Relaxed structures: amorphous SiO2/HfO2 with an oxide layer of 75% Al and 25% In

Each slab has the added oxide between SiO2 below and HfO2 above. Learned potentials melted, quenched and relaxed it. DFT then relaxed only its middle, for up to 12 steps.

A slab (Al6Hf24In2O108Si24), relaxed in r2SCAN:
164
Lattice="10.5 0 0 0 10.5 0 0 0 29" pbc="T T F"
O 1.267 0.123 5.379
O 0.49 7.967 5.483
O 6.557 0.323 5.573
O 2.345 2.781 5.551
O 9.202 10.196 5.62
O 3.813 0.568 5.691
O 9.549 5.747 5.872
Si 2.338 1.19 6.008
O 1.743 5.409 6.036
O 5.148 8.707 5.98
Si 0.176 9.542 5.951
O 7.135 4.186 6.197
Si 5.132 10.328 6.236
O 4.388 4.452 6.264
Si 0.481 6.482 6.269
O 7.004 6.656 6.293
Si 2.765 4.144 6.406
Si 7.849 10.387 6.504
Si 8.097 5.47 6.572
Si 6.256 7.944 6.911
Si 5.749 4.013 7.087
O 7.51 8.94 7.175
O 1.971 1.234 7.592
O 5.652 2.505 7.641
O 0.181 9.492 7.565
O 7.8 0.941 7.766
O 0.517 6.892 7.843
O 5.297 0.058 7.862
O 2.685 3.723 7.976
O 8.501 5.274 8.148
O 5.387 7.601 8.242
Si 6.307 1.23 8.413
O 5.978 4.854 8.478
Si 0.326 8.301 8.633
Si 2.272 2.344 8.722
Si 7.337 5.212 9.286
O 0.96 2.684 9.605
O 3.53 2.1 9.712
O 9.578 8.13 9.678
O 1.615 8.424 9.661
Si 5.779 7.569 9.794
O 7.125 6.672 9.943
O 6.386 1.279 9.994
O 6.193 9.016 10.406
O 2.077 0.251 10.499
O 7.538 4.21 10.537
O 4.67 6.953 10.836
Si 3.041 1.381 11.084
Si 1.709 9.296 11.05
Si 0.893 3.135 11.155
Si 9.707 8.18 11.314
O 1.065 4.721 11.392
Si 5.813 1.265 11.5
O 9.958 2.678 11.721
O 0.211 9.386 11.657
O 4.323 0.706 11.758
O 5.683 2.816 11.896
Si 6.84 9.133 11.893
O 2.132 2.396 11.955
Si 6.755 4.017 11.96
O 10.244 6.835 12.032
O 8.334 8.63 11.985
O 6.721 0.193 12.35
O 2.653 8.947 12.298
O 6.04 5.375 12.437
Si 5.144 6.717 12.376
Si 0.515 5.562 12.684
O 6.057 8.033 12.829
Si 9.354 3.178 13.142
O 7.77 3.461 13.061
O 9.976 4.617 13.496
O 4.144 6.709 13.624
O 1.657 5.799 13.752
Al 2.637 9.481 13.967
O 9.604 2.021 14.204
O 4.394 9.498 14.488
O 3.918 1.772 14.555
Al 2.708 6.7 14.721
O 1.498 0.107 14.771
O 1.897 8.229 14.991
Al 4.977 0.545 15.115
O 6.659 1.198 15.24
In 5.369 7.771 15.208
Al 8.472 1.471 15.344
In 2.292 1.805 15.702
O 7.125 7.232 15.918
O 3.779 6.772 16.144
O 9.224 0.213 16.303
O 8.109 2.941 16.358
O 9.964 7.805 16.378
Hf 0.707 9.352 16.353
Al 6.377 2.397 16.564
O 4.704 0.257 16.824
O 5.066 3.413 16.95
O 1.958 3.004 17.327
Hf 8.409 7.18 17.35
O 1.768 0.483 17.383
O 2.156 8.486 17.837
Al 3.479 6.998 17.917
O 7.71 5.298 18.036
O 2.323 5.584 18.01
O 7.578 8.886 18.049
O 6.944 1.659 18.122
Hf 3.646 3.917 18.231
Hf 8.639 0.166 18.268
Hf 8.639 3.458 18.271
Hf 3.562 10.185 18.287
O 4.63 8.356 18.424
O 10.264 9.604 18.416
O 10.283 4.363 18.456
O 4.722 5.788 18.547
O 3.68 1.781 18.849
O 9.837 1.773 18.803
Hf 1.413 1.833 19.035
O 10.216 7.028 19.268
Hf 1.009 5.446 19.499
Hf 6.305 5.237 19.553
Hf 0.969 8.569 19.602
Hf 6.231 8.856 19.584
Hf 5.642 1.777 19.712
O 4.959 3.656 19.846
O 2.083 3.603 19.94
O 4.908 10.405 19.867
O 2.024 10.477 19.943
O 7.531 3.515 20.002
O 7.096 7.061 20.036
O 7.508 0.012 20.052
O 2.289 7.085 20.095
O 0.998 1.791 21.685
O 6.244 1.797 21.69
O 0.99 5.295 21.689
O 6.242 5.291 21.675
O 0.991 8.785 21.691
O 6.245 8.786 21.684
O 3.522 1.789 21.884
O 8.771 1.793 21.878
O 3.516 5.291 21.877
O 8.769 5.293 21.888
O 3.519 8.789 21.878
O 8.77 8.794 21.891
Hf 2.407 0.039 22.17
Hf 7.658 0.043 22.174
Hf 2.406 3.54 22.168
Hf 7.655 3.543 22.169
Hf 2.401 7.04 22.172
Hf 7.657 7.042 22.169
Hf 4.99 1.79 23.273
Hf 10.242 1.793 23.267
Hf 4.992 5.29 23.26
Hf 10.24 5.292 23.276
Hf 4.99 8.787 23.266
Hf 10.242 8.791 23.278
O 1.035 0.042 23.641
O 6.284 0.04 23.642
O 1.035 3.544 23.64
O 6.284 3.547 23.641
O 6.283 7.037 23.637
O 3.844 0.038 23.697
O 9.095 0.049 23.702
O 3.844 3.542 23.694
O 9.093 3.541 23.698
O 1.034 7.043 23.65
O 3.843 7.04 23.693
O 9.092 7.043 23.703

A slab (Al6Hf24In2O108Si24), relaxed in r2SCAN:
164
Lattice="10.5 0 0 0 10.5 0 0 0 29" pbc="T T F"
O 7.506 3.908 5.306
O 5.923 6.235 5.496
O 10.264 2.8 5.583
Si 8.931 3.667 6.092
O 4.933 3.802 6.139
Si 6.281 4.722 6.067
O 3.517 6.931 6.125
O 5.306 8.948 6.138
O 1.143 0.468 6.214
O 2.437 2.69 6.22
O 4.754 1.205 6.431
O 9.44 5.187 6.402
Si 5.055 7.336 6.361
Si 0.943 2.064 6.499
O 1.452 8.335 6.62
Si 3.985 2.627 6.768
O 1.377 5.684 6.945
Si 2.263 7.018 7.128
Si 4.836 10.209 7.096
Si 1.723 9.815 7.198
O 8.547 2.899 7.475
O 3.308 9.922 7.524
O 6.855 5.044 7.556
Si 10.419 5.594 7.623
O 5.298 7.05 7.949
O 0.447 2.175 8.068
O 3.798 2.827 8.373
O 10.167 6.987 8.4
O 5.816 10.239 8.402
Si 6.586 6.3 8.541
O 7.691 7.498 8.606
O 1.031 9.946 8.62
Si 9.658 3 8.653
O 2.628 7.058 8.708
O 10.247 4.505 8.806
Si 9.054 7.27 9.514
Si 6.479 0.267 9.811
O 2.387 1.132 9.944
Si 3.173 2.552 9.888
O 6.688 1.881 9.982
O 6.191 5.746 9.998
O 9.157 2.546 10.106
Si 1.463 10.321 10.094
Si 2.263 7.354 10.244
O 7.942 10.204 10.23
O 9.685 8.465 10.327
O 2.333 3.872 10.386
O 0.977 6.34 10.538
O 8.675 6.101 10.58
O 2.16 8.923 10.655
O 0.131 0.279 10.87
Si 7.809 2.483 11.033
O 5.418 10.357 10.978
O 4.17 2.229 11.147
Si 9.307 9.834 11.07
Si 1.987 5.236 11.209
Si 7.281 5.534 11.164
O 3.221 6.363 11.192
O 7.413 3.978 11.497
Si 4.59 0.855 11.95
O 8.004 1.648 12.4
O 6.831 6.363 12.483
O 9.256 9.597 12.62
O 1.349 4.931 12.667
O 3.533 10.408 12.74
O 5.482 1.521 13.143
Al 7.114 1.086 13.814
O 5.865 4.461 14.016
Si 6.655 5.853 14.004
Si 1.88 4.956 14.189
Al 9.746 9.923 14.229
O 2.565 3.437 14.302
O 3.175 5.86 14.41
O 1.207 10.288 14.378
O 7.628 9.998 14.494
Hf 3.212 9.84 14.635
In 1.505 1.755 14.741
Hf 4.74 3.009 14.733
O 8.132 5.812 14.681
O 9.601 1.209 14.812
O 5.848 7.047 14.879
O 10.059 8.355 14.977
O 3.562 1.226 15.264
O 0.696 5.314 15.281
Al 6.721 8.68 15.264
O 6.335 1.817 15.373
O 5.21 9.614 15.467
Hf 9.544 6.694 15.656
O 2.992 8.144 15.674
Hf 4.006 6.576 16.03
Si 9.579 1.98 16.237
O 0.577 2.71 16.336
O 4.437 4.249 16.27
Al 5.635 0.545 16.399
O 8.548 3.201 16.406
O 7.843 8.053 16.491
O 9.539 0.862 17.434
O 2.554 5.773 17.443
O 9.742 5.825 17.602
O 6.8 10.358 17.594
O 4.793 1.427 17.662
Hf 1.098 4.275 17.705
O 2.343 10.356 17.699
O 6.444 5.045 17.91
Al 8.103 9.162 17.93
Hf 8.242 4.157 18.123
In 4.571 3.762 18.228
O 4.631 7.301 18.175
O 9.879 8.801 18.162
O 2.454 3.023 18.38
Al 0.996 9.535 18.435
O 10.108 3.326 18.762
Hf 3.078 1.135 19.073
O 7.676 2.523 19.097
O 7.811 7.843 19.148
Hf 6.251 6.54 19.211
Hf 2.863 6.665 19.225
Hf 6.173 1.054 19.277
Hf 9.543 1.467 19.347
Hf 9.825 6.992 19.309
O 1.36 8.003 19.286
O 1.085 5.445 19.588
O 0.886 0.339 19.695
O 8.095 0.042 19.756
O 4.738 2.492 19.792
O 4.478 5.373 19.78
O 8.211 5.446 19.77
O 4.553 10.37 19.805
O 2.805 1.26 21.4
O 6.306 1.264 21.4
O 9.806 1.259 21.401
O 2.804 6.507 21.384
O 6.302 6.511 21.383
O 9.808 6.508 21.387
O 2.805 3.978 21.584
O 6.307 3.982 21.587
O 9.809 3.978 21.582
O 2.804 9.232 21.591
O 6.306 9.236 21.594
O 9.804 9.232 21.591
Hf 1.057 5.094 21.866
Hf 4.555 5.094 21.865
Hf 8.059 5.094 21.863
Hf 1.055 10.346 21.883
Hf 4.555 10.346 21.882
Hf 8.056 10.348 21.884
Hf 2.806 2.51 22.982
Hf 6.307 2.512 22.982
Hf 9.808 2.512 22.981
Hf 2.804 7.753 22.973
Hf 6.304 7.754 22.973
Hf 9.805 7.756 22.974
O 1.058 6.458 23.343
O 4.554 6.457 23.341
O 8.053 6.459 23.337
O 1.059 1.213 23.358
O 4.556 1.212 23.357
O 8.056 1.214 23.359
O 1.056 3.656 23.4
O 4.555 3.655 23.398
O 8.059 3.657 23.397
O 1.053 8.9 23.404
O 4.553 8.898 23.402
O 8.056 8.9 23.406

A slab (Al6Hf24In2O108Si24), relaxed in r2SCAN:
164
Lattice="10.5 0 0 0 10.5 0 0 0 29" pbc="T T F"
O 0.204 5.249 5.41
O 2.096 7.242 5.543
O 9.776 2.42 5.665
O 7.37 8.236 5.748
O 7.091 1.838 5.81
O 10 7.893 5.765
O 4.869 7.239 5.879
O 8.949 10.359 5.874
Si 0.604 6.722 6.03
Si 10.411 3.842 6.247
Si 8.625 1.405 6.296
Si 8.78 8.806 6.347
O 4.255 3.054 6.415
Si 3.409 7.758 6.388
O 3.461 9.398 6.412
Si 6.324 7.329 6.601
Si 5.748 2.313 6.698
O 1.421 3.504 6.83
O 7.015 5.874 6.79
O 5.224 0.851 7.219
O 9.135 4.276 7.159
Si 2.862 2.906 7.336
Si 3.783 0.12 7.443
O 2.651 1.291 7.406
O 6.499 3.457 7.57
Si 7.624 4.631 7.614
O 0.657 6.54 7.648
O 8.755 1.414 7.939
O 3.221 7.095 7.866
O 8.639 8.682 7.995
O 6.136 8.044 8.064
Si 1.826 6.92 8.689
O 3.176 3.6 8.795
O 3.758 9.966 8.904
Si 7.291 8.768 8.954
O 7.843 4.937 9.177
O 7.026 10.352 9.202
Si 8.066 1.085 9.337
O 1.693 8.291 9.496
O 1.877 5.687 9.72
O 7.241 2.352 9.884
Si 2.644 9.488 10.067
O 9.368 0.807 10.211
Si 2.514 4.273 10.152
Si 7.246 3.911 10.277
O 7.735 8.088 10.363
O 5.763 4.481 10.482
O 1.38 10.399 10.649
O 1.385 3.284 10.78
Si 10.381 0.173 11.271
O 3.648 9.109 11.256
O 3.504 4.663 11.41
Si 4.999 5.228 11.672
O 7.927 3.913 11.759
O 5.138 6.802 11.844
Si 7.901 8.839 11.818
O 9.434 9.47 11.908
O 6.507 9.645 11.962
O 0.173 1.358 12.345
Si 1.19 2.642 12.273
Hf 4.885 8.669 12.692
O 2.624 2.202 12.812
Si 7.191 3.535 13.149
O 5.8 4.595 13.102
O 7.713 7.837 13.108
O 0.436 3.8 13.171
O 6.561 2.074 13.365
O 9.326 5.917 13.537
O 3.134 9.322 13.81
Si 9.821 4.481 14.075
In 2.769 0.816 14.251
O 8.401 3.678 14.254
Si 8.192 6.848 14.271
O 4.351 7.028 14.357
O 5.609 10.221 14.376
O 8.249 0.333 14.53
Si 6.748 0.918 14.53
Al 5.289 5.557 14.694
O 6.975 6.062 14.968
Al 3.118 8.073 15.052
O 1.381 2.006 15.336
O 9.172 7.593 15.393
O 4.456 4.225 15.502
O 0.123 4.914 15.515
O 1.53 7.625 15.667
O 4.057 1.126 15.785
O 6.462 1.692 15.99
Al 0.088 6.686 16.039
In 8.697 9.617 16.061
Al 5.015 10.032 16.193
Al 4.757 2.672 16.344
Hf 1.642 3.504 16.363
O 6.562 8.907 16.375
O 3.596 8.927 16.491
O 10.394 9.695 17.39
O 3.134 2.816 17.541
O 5.627 3.29 17.836
O 0.402 6.84 17.751
Hf 1.661 8.655 17.787
O 5.286 0.103 17.911
O 0.607 2.896 17.888
O 8.185 3.312 17.883
O 8.172 6.656 17.879
O 5.622 6.61 17.958
O 7.962 10.269 17.968
O 2.311 0.025 18.25
Hf 6.902 8.285 18.25
Hf 6.995 1.574 18.257
Hf 7.055 4.986 18.312
Al 1.835 1.676 18.665
O 3.164 8.295 19.147
O 3.243 5.047 19.213
Hf 4.277 3.348 19.422
Hf 9.665 3.281 19.403
Hf 9.697 6.68 19.402
Hf 9.572 10.167 19.366
Hf 4.076 10.281 19.438
Hf 4.303 6.659 19.462
O 8.52 1.507 19.616
O 8.473 8.454 19.627
O 8.418 4.996 19.742
O 0.537 8.571 19.738
O 0.5 1.423 19.843
O 3.192 1.673 19.831
O 5.625 8.569 19.829
O 5.765 1.6 19.874
O 5.747 4.93 19.899
O 0.376 4.984 19.878
O 4.573 3.258 21.515
O 9.823 3.257 21.509
O 4.573 6.757 21.511
O 9.822 6.763 21.511
O 4.573 10.258 21.513
O 9.824 10.259 21.512
O 1.851 3.261 21.708
O 7.1 3.254 21.708
O 1.851 6.763 21.704
O 7.101 6.759 21.71
O 1.852 10.262 21.706
O 7.102 10.255 21.712
Hf 0.737 1.511 21.995
Hf 5.986 1.505 21.998
Hf 0.737 5.012 21.992
Hf 5.987 5.006 21.997
Hf 0.734 8.512 21.993
Hf 5.986 8.508 21.998
Hf 3.323 3.26 23.099
Hf 8.574 3.256 23.095
Hf 3.321 6.761 23.095
Hf 8.573 6.76 23.098
Hf 3.32 10.259 23.098
Hf 8.574 10.257 23.1
O 2.175 1.511 23.524
O 4.617 1.508 23.472
O 7.427 1.508 23.525
O 9.868 1.511 23.468
O 2.177 5.012 23.519
O 4.619 5.011 23.471
O 7.429 5.006 23.52
O 9.87 5.012 23.465
O 2.17 8.511 23.523
O 4.612 8.508 23.465
O 7.422 8.508 23.53
O 9.865 8.512 23.467

A slab (Al6Hf24In2O108Si24), relaxed in r2SCAN:
164
Lattice="10.5 0 0 0 10.5 0 0 0 28" pbc="T T F"
O 7.592 0.254 5.025
O 5.003 0.852 5.016
O 8.409 8.034 5.03
O 2.281 0.068 5.302
O 10.147 10.115 5.251
O 7.334 5.437 5.403
O 4.732 4.597 5.465
O 6.743 2.852 5.571
Si 8.635 9.6 5.553
Si 6.46 1.243 5.686
O 2.041 4.934 5.739
Si 3.574 0.929 5.814
O 3.147 2.494 5.769
O 9.927 5.965 5.836
Si 8.407 6.592 5.861
Si 6.264 4.363 6.021
Si 3.355 4.049 6.154
Si 0.918 10.482 6.2
Si 0.693 5.272 6.607
O 0.814 1.424 6.922
O 8.428 9.501 7.162
O 3.861 0.274 7.29
O 6.341 0.931 7.278
O 0.218 3.897 7.271
O 7.872 6.981 7.353
O 0.94 9.397 7.404
O 5.873 8.886 7.469
O 6.105 4.55 7.652
O 3.555 4.084 7.779
O 1.153 6.205 7.834
Si 7.405 8.448 7.858
Si 5.293 10.36 7.93
Si 0.314 2.493 8.012
O 9.287 2.164 8.406
Si 4.897 4.13 8.693
Si 0.505 9.445 9.004
O 1.201 2.819 9.362
Si 0.826 6.399 9.396
O 7.622 8.508 9.44
O 5.364 2.769 9.464
O 0.199 7.912 9.505
O 5.068 10.327 9.535
O 9.811 10.444 9.555
O 4.416 7.785 9.7
O 1.813 10.104 9.707
Si 9.104 1.399 9.824
O 4.631 5.185 9.875
O 10.476 5.114 10.011
O 2.245 6.344 10.147
O 7.544 1.289 10.179
Si 3.827 6.451 10.42
Si 0.41 3.617 10.579
Si 4.728 9.123 10.568
Si 6.439 2.416 10.657
O 7.114 6.347 10.847
O 9.811 2.44 10.935
Si 7.342 7.93 10.909
O 7.287 3.769 10.963
Si 2.122 10.389 11.262
O 6.049 8.8 11.463
O 3.425 9.402 11.514
O 2.697 1.347 11.7
Si 7.311 5.095 11.885
O 5.727 1.843 11.97
O 1.23 3.985 11.951
O 3.908 6.621 12.027
O 8.515 8.175 11.984
O 0.844 10.176 12.188
O 0.84 7.119 12.585
O 8.723 5.231 12.705
O 6.115 5.117 12.94
Al 2.522 7.208 12.954
Si 3.095 1.598 13.252
O 3.295 3.199 13.374
Si 1.997 4.156 13.353
Al 8.156 9.124 13.392
O 8.729 0.223 13.461
Al 0.09 0.405 13.611
In 6.176 0.816 13.629
Hf 9.859 6.519 13.634
O 4.154 0.6 13.916
O 2.637 5.59 13.908
O 3.14 8.285 14.116
O 6.647 9.38 14.236
O 1.85 1.202 14.293
Hf 4.823 5.666 14.306
O 9.982 1.788 14.578
O 1.018 4.01 14.64
O 8.885 8.02 14.56
O 0.564 9.672 14.844
Hf 2.7 9.768 15.223
O 6.923 1.816 15.321
O 5.042 4.105 15.328
O 5.87 6.94 15.291
Al 8.573 1.154 15.439
O 0.41 6.494 15.457
Al 1.763 5.363 15.877
Hf 7.018 8.318 15.99
Hf 0.708 2.396 16.063
Al 5.937 3.031 16.31
Hf 10.336 8.478 16.282
O 8.611 10.042 16.325
O 4.317 10.02 16.363
O 3.235 6.082 16.506
O 1.892 8.658 16.75
O 9.393 2.328 16.89
O 8.515 7.226 16.86
O 1.68 3.919 17.063
O 4.625 2.225 17.239
O 1.794 1.262 17.287
O 6.998 3.836 17.413
O 6.523 9.174 17.727
Hf 5.162 0.237 17.938
O 5.957 6.471 18.123
O 10.399 9.42 18.056
O 6.926 1.131 18.245
Hf 2.999 2.75 18.311
Hf 4.034 6.387 18.269
Hf 8.196 2.778 18.542
Hf 8.388 9.911 18.51
Hf 7.851 6.274 18.558
In 1.96 9.681 18.599
O 3.744 4.513 19.007
O 3.614 8.211 19.014
O 3.608 0.872 19.096
O 8.935 4.624 19.068
O 9.243 1.093 19.183
O 8.637 8.003 19.206
O 2.433 2.815 20.707
O 7.682 2.818 20.718
O 2.43 6.319 20.711
O 7.678 6.321 20.724
O 2.429 9.81 20.707
O 7.676 9.814 20.72
O 4.962 2.814 20.908
O 10.209 2.816 20.912
O 4.96 6.314 20.905
O 10.207 6.316 20.912
O 4.958 9.812 20.913
O 10.205 9.811 20.916
Hf 3.848 1.063 21.19
Hf 9.097 1.064 21.202
Hf 3.846 4.564 21.19
Hf 9.094 4.564 21.205
Hf 3.844 8.062 21.193
Hf 9.091 8.064 21.206
Hf 1.187 2.812 22.295
Hf 6.432 2.813 22.302
Hf 1.181 6.313 22.298
Hf 6.426 6.313 22.305
Hf 1.185 9.81 22.297
Hf 6.43 9.812 22.305
O 0.04 1.064 22.724
O 2.48 1.06 22.661
O 5.285 1.065 22.724
O 7.727 1.065 22.673
O 0.039 4.566 22.726
O 2.48 4.559 22.664
O 5.283 4.566 22.721
O 7.726 4.561 22.679
O 0.037 8.061 22.728
O 2.48 8.066 22.671
O 5.283 8.06 22.724
O 7.726 8.068 22.684

A slab (Al6Hf24In2O108Si24), relaxed in r2SCAN:
164
Lattice="10.5 0 0 0 10.5 0 0 0 29" pbc="T T F"
O 1.678 7.81 5.336
O 2.26 10.498 5.569
O 1.025 2.388 5.779
O 1.518 5.007 5.834
O 9.948 6.637 5.801
O 4.038 8.484 5.988
O 7.526 5.428 6.107
Si 1.042 6.544 6.118
Si 2.509 8.99 6.094
Si 2.102 1.363 6.444
O 3.497 2.172 6.434
O 5.747 3.474 6.509
O 9.637 4.157 6.527
O 5.216 6.1 6.469
O 5.687 0.768 6.594
Si 0.705 3.779 6.553
Si 9.001 5.64 6.656
Si 4.978 2.168 7.048
Si 6.244 4.941 6.955
Si 4.938 7.596 6.997
O 6.199 8.6 7.269
O 2.074 9.091 7.647
O 1.365 6.654 7.717
Si 6.011 10.142 7.735
O 1.629 1.094 7.993
O 8.922 6.267 8.148
O 0.963 3.523 8.156
O 7.383 0.137 8.403
O 4.189 7.248 8.365
O 9.574 1.588 8.452
O 6.573 4.87 8.562
Si 1.471 7.997 8.642
O 4.911 2.234 8.692
Si 0.591 2.062 8.796
O 4.709 10.22 8.761
O 10.448 8.305 9.069
Si 8.236 1.189 9.271
Si 9.383 7.155 9.395
O 7.546 2.626 9.574
Si 4.457 0.999 9.73
Si 6.854 4.033 9.927
Si 3.885 7.238 9.96
O 2.34 7.773 9.98
O 7.99 7.566 10.198
O 2.962 1.083 10.331
O 0.767 2.307 10.365
O 8.623 0.514 10.705
O 5.503 3.73 10.72
O 3.943 5.787 10.671
O 9.908 6.238 10.693
O 4.874 8.267 10.702
O 7.689 4.976 10.992
O 5.269 0.494 11.059
Si 1.666 1.293 11.263
Si 8.374 6.391 11.3
O 0.611 0.083 11.532
Si 4.626 4.692 11.681
Si 4.944 9.517 11.74
Si 9.594 0.557 12.01
O 3.389 9.579 12.36
O 3.762 3.691 12.539
O 1.878 1.965 12.696
O 5.616 5.477 12.701
O 0.957 7.987 12.732
O 6.176 9.242 12.711
O 9.55 1.97 12.791
O 8.509 7.147 12.777
Si 2.419 8.502 13.148
O 9.118 9.89 13.075
Al 7.704 8.792 13.296
O 3.344 7.198 13.408
Al 10.285 6.919 13.486
In 0.325 3.305 13.603
Al 3.174 2.584 13.721
O 10.248 5.243 13.996
Si 5.672 5.531 14.309
O 5.843 7.14 14.618
O 3.796 1.337 14.732
O 2.072 3.61 14.681
O 2.343 9.117 14.733
O 6.946 4.698 14.84
O 7.831 9.003 15.037
O 4.257 5.133 15.064
O 10.22 7.705 15.104
In 9.934 9.778 15.22
Hf 3.651 7.31 15.345
O 0.592 1.054 15.473
Al 3.391 10.394 15.539
O 4.587 9.148 15.972
Al 2.783 4.426 16.096
O 1.999 6.135 16.076
Hf 6.557 8.17 16.309
O 7.888 2.253 16.445
Hf 7.924 4.208 16.445
Hf 0.039 6.4 16.611
O 4.991 6.82 16.829
Si 1.24 1.532 16.908
O 8.082 6.703 16.951
O 2.105 2.911 17.128
O 2.442 0.301 17.198
O 9.822 4.577 17.264
O 9.69 9.852 17.383
O 6.949 9.848 17.55
O 3.465 4.78 17.746
Hf 8.466 0.966 17.836
O 10.399 1.803 17.864
O 6.678 4.685 17.871
O 0.334 7.449 18.166
Hf 4.284 6.414 18.555
O 3.116 8.012 18.562
Al 7.72 6.343 18.715
O 6.136 7.282 18.923
Hf 3.052 9.833 19.042
O 4.805 2.456 19.203
O 8.227 2.491 19.183
Hf 10.064 8.931 19.197
Hf 3.04 3.47 19.301
Hf 10.379 3.494 19.328
Hf 6.73 9.134 19.419
Hf 6.465 3.49 19.462
O 8.416 7.824 19.468
O 1.468 2.35 19.713
O 1.31 4.867 19.712
O 8.402 10.363 19.739
O 8.271 5.072 19.832
O 1.252 10.021 19.779
O 4.913 10.102 19.761
O 4.851 4.99 19.904
O 3.105 3.799 21.464
O 6.607 3.799 21.465
O 10.108 3.801 21.467
O 3.107 9.049 21.453
O 6.604 9.052 21.453
O 10.107 9.055 21.451
O 3.106 1.076 21.648
O 10.106 1.08 21.649
O 10.107 6.326 21.647
O 6.606 1.076 21.651
O 3.107 6.323 21.659
O 6.608 6.324 21.657
Hf 1.356 5.209 21.948
Hf 4.857 5.209 21.949
Hf 8.357 5.208 21.949
Hf 1.356 10.461 21.935
Hf 4.855 10.46 21.933
Hf 8.356 10.463 21.934
Hf 3.106 2.542 23.043
Hf 6.606 2.542 23.045
Hf 10.107 2.542 23.047
Hf 3.107 7.798 23.04
Hf 6.608 7.798 23.04
Hf 10.107 7.796 23.034
O 1.358 3.835 23.42
O 4.855 3.835 23.418
O 8.355 3.835 23.422
O 1.355 9.088 23.406
O 4.854 9.089 23.407
O 8.353 9.088 23.403
O 1.356 1.392 23.466
O 4.855 1.393 23.464
O 8.356 1.393 23.468
O 1.352 6.648 23.469
O 4.857 6.648 23.472
O 8.36 6.649 23.469

A slab (Al6Hf24In2O108Si24), relaxed in r2SCAN:
164
Lattice="10.5 0 0 0 10.5 0 0 0 29" pbc="T T F"
O 0.426 2.668 5.319
O 3.056 2.138 5.441
O 5.72 2.302 5.384
O 8.345 2.953 5.471
O 6.562 4.777 5.95
Si 6.883 3.196 6.079
Si 4.426 1.811 6.232
Si 9.728 3.36 6.18
Si 1.737 2.535 6.275
O 10.031 4.957 6.305
O 4.343 6.039 6.274
O 3.531 8.483 6.352
O 1.696 6.511 6.453
O 4.562 0.267 6.609
Si 3.181 6.99 6.854
O 1.871 3.975 7.043
Si 5.746 5.693 6.999
Si 0.891 5.282 7.145
O 1.403 1.349 7.351
O 6.633 6.939 7.487
Si 4.098 9.515 7.475
O 4.299 2.592 7.655
O 6.863 2.815 7.674
O 9.836 2.84 7.734
O 9.449 0.381 8.209
Si 0.095 1.511 8.306
O 5.412 4.876 8.36
O 5.341 8.984 8.364
Si 5.512 3.273 8.474
O 3.284 7.019 8.489
O 7.892 8.933 8.536
O 2.936 9.624 8.627
O 0.522 5.616 8.683
Si 6.588 8.017 8.691
Si 2.539 8.211 9.36
Si 8.567 10.162 9.376
O 0.939 7.986 9.502
O 0.508 1.81 9.833
O 9.115 6.508 9.926
Si 0.197 6.574 9.909
O 5.512 2.797 9.993
O 7.249 0.232 10.194
O 6.367 7.417 10.164
O 9.628 10.315 10.674
O 3.055 8.176 10.888
Si 10.315 1.225 11.174
O 0.829 6.051 11.328
O 5.102 9.697 11.313
O 3.498 1.889 11.449
In 7.883 6.965 11.381
Si 4.992 2.528 11.481
Si 6.449 0.026 11.578
O 9.148 2.2 11.757
Si 3.842 8.993 11.991
O 6.023 1.466 12.181
O 9.293 8.175 12.225
O 1.026 1.183 12.254
O 5.019 3.864 12.357
Si 2.597 1.181 12.588
O 7.805 4.387 12.657
Si 0.784 5.486 12.827
O 7.191 9.644 12.755
O 2.989 10.114 12.778
Si 9.024 3.328 12.932
O 10.442 4.111 12.9
Al 6.192 4.828 13.081
O 6.588 6.617 13.069
O 4.222 7.911 13.162
Si 8.71 9.249 13.207
O 2.254 5.306 13.432
O 9.45 0.048 13.715
O 0.005 6.473 13.87
O 2.95 1.932 13.995
Si 5.329 7.115 13.957
O 8.735 2.671 14.376
O 4.915 5.553 14.377
O 8.702 8.256 14.688
Al 3.165 5.402 14.841
Al 8.821 1.071 14.984
Si 10.226 7.531 15.005
O 0.795 8.717 15.133
O 5.553 7.895 15.376
O 7.359 0.298 15.668
Hf 3.388 2.2 15.845
O 2.862 4.147 16.07
O 3.081 6.737 16.071
Al 0.869 10.127 16.08
O 10.04 0.751 16.248
O 5.275 1.958 16.195
In 7.376 8.748 16.242
O 2.292 0.621 16.351
O 10.035 6.782 16.422
Al 4.219 8.138 16.643
Hf 6.402 0.897 17.397
O 5.643 9.389 17.444
O 8.163 1.962 17.744
O 3.3 9.22 17.712
Hf 2.773 5.544 17.792
O 7.64 7.207 17.753
O 0.803 4.712 17.938
O 0.765 9.698 17.876
O 4.594 4.542 18.049
O 7.85 4.695 17.994
O 8.164 9.852 17.982
Hf 9.533 5.849 18.067
O 4.535 7.052 18.063
Al 2.468 0.311 18.203
Hf 9.719 0.713 18.336
O 3.725 1.619 18.397
Hf 6.178 5.89 18.508
O 1.166 1.606 18.618
O 2.025 6.965 19.02
O 6.199 2.059 19.236
Hf 7.901 3.191 19.409
O 9.685 7.366 19.368
Hf 4.603 8.765 19.362
Hf 4.493 3.108 19.466
Hf 0.768 3.358 19.503
Hf 0.931 8.49 19.498
Hf 7.903 8.551 19.484
O 9.573 2.13 19.815
O 2.661 4.205 19.814
O 9.622 4.634 19.916
O 6.212 7.334 19.876
O 2.663 9.831 19.933
O 6.204 4.521 20.015
O 9.681 9.839 19.988
O 6.184 9.87 19.959
O 0.914 3.39 21.606
O 4.416 3.39 21.602
O 7.924 3.388 21.606
O 0.913 8.642 21.595
O 4.415 8.643 21.596
O 7.919 8.637 21.598
O 0.913 0.669 21.789
O 4.418 0.668 21.792
O 7.917 0.665 21.787
O 0.912 5.916 21.797
O 4.413 5.915 21.799
O 7.916 5.915 21.798
Hf 2.661 4.801 22.088
Hf 6.164 4.803 22.09
Hf 9.664 4.798 22.093
Hf 9.665 10.048 22.075
Hf 2.663 10.054 22.076
Hf 6.166 10.052 22.079
Hf 0.913 2.133 23.185
Hf 4.417 2.137 23.184
Hf 7.917 2.13 23.185
Hf 0.912 7.389 23.181
Hf 4.412 7.391 23.182
Hf 7.915 7.387 23.184
O 2.661 8.682 23.548
O 2.664 0.987 23.604
O 6.169 0.987 23.608
O 9.663 0.982 23.605
O 2.666 3.428 23.559
O 6.164 3.429 23.559
O 9.665 3.425 23.567
O 2.661 6.24 23.612
O 6.164 6.243 23.611
O 9.662 6.238 23.615
O 6.16 8.683 23.554
O 9.664 8.68 23.554
